Relaxed structures: C2/m SrBi2O4(100) on F-43m InP(110)

1 cell of SrBi2O4(100) on 1 of InP(110), with [010] along [1-10]; the film is strained by −2.5% and −4.0% in the plane and +2.7% along its normal. The learned potential PET-MAD placed the film on the substrate, for up to three pairs of terminations. DFT then relaxed up to 6 Å on each side of the interface, with the rest of the substrate held and the rest of the film rigid, and the same atoms of each slab alone.

The interface (8 Bi, 11 In, 16 O, 11 P and 4 Sr atoms), relaxed in r2SCAN+rVV10:
50
Lattice="4.162 0 0 0 5.886 0 0 0 53.76" pbc="T T F"
P 2.079 4.235 6.837
In 4.16 5.468 7.498
In 2.084 2.93 9.057
P 0.002 1.466 9.157
P 2.082 4.383 11.191
In 0.002 5.865 11.251
P 0 1.472 13.297
In 2.081 2.943 13.297
In 0 0 15.378
P 2.081 4.415 15.378
P 0 1.472 17.459
In 2.081 2.943 17.459
In 0 0 19.54
P 2.081 4.415 19.54
P 0 1.472 21.621
In 2.081 2.943 21.621
In 4.159 0.007 23.713
P 2.078 4.423 23.687
P 4.156 1.493 25.8
In 2.075 2.965 25.772
In 4.153 5.713 27.717
P 2.072 4.284 27.911
O 4.151 0.512 29.852
Bi 4.151 2.798 30.092
O 2.071 2.056 30.706
Bi 2.069 5.775 30.82
O 4.15 3.719 31.984
O 2.067 0.215 32.844
Sr 2.068 2.627 33.278
Sr 4.148 5.365 34.045
O 4.149 1.91 34.548
O 2.066 4.36 35.171
Bi 4.152 2.036 36.57
O 4.149 5.747 36.747
O 2.07 1.304 36.861
Bi 2.069 5.052 37.105
Bi 2.071 2.292 40.037
O 2.067 0.154 40.276
O 4.15 1.597 40.395
Bi 4.149 5.309 40.567
O 2.07 2.99 41.967
O 4.15 5.47 42.582
Sr 4.151 1.985 43.139
Sr 2.068 4.736 43.823
O 2.07 1.256 44.359
O 4.148 3.696 45.028
Bi 2.069 1.442 46.369
O 2.069 5.142 46.531
O 4.151 0.703 46.633
Bi 4.151 4.462 46.925

The strained slab of C2/m SrBi2O4(100) alone (8 Bi, 16 O and 4 Sr atoms), relaxed in r2SCAN+rVV10:
28
Lattice="4.162 0 0 0 5.886 0 0 0 30.24" pbc="T T F"
Bi 4.144 2.868 6.747
O 4.144 0.751 7.055
O 2.063 2.213 7.183
Bi 2.063 0.012 7.348
O 4.144 3.683 8.628
O 2.063 0.214 9.351
Sr 2.063 2.626 9.854
Sr 4.144 5.378 10.562
O 4.145 1.901 11.106
O 2.061 4.367 11.722
Bi 4.147 2.043 13.121
O 4.144 5.754 13.297
O 2.065 1.311 13.411
Bi 2.064 5.059 13.655
Bi 2.066 2.299 16.587
O 2.062 0.161 16.827
O 4.146 1.604 16.945
Bi 4.144 5.317 17.118
O 2.065 2.997 18.517
O 4.145 5.477 19.133
Sr 4.146 1.992 19.689
Sr 2.063 4.744 20.374
O 2.065 1.263 20.91
O 4.143 3.703 21.578
Bi 2.064 1.449 22.92
O 2.064 5.149 23.081
O 4.146 0.71 23.184
Bi 4.146 4.47 23.476
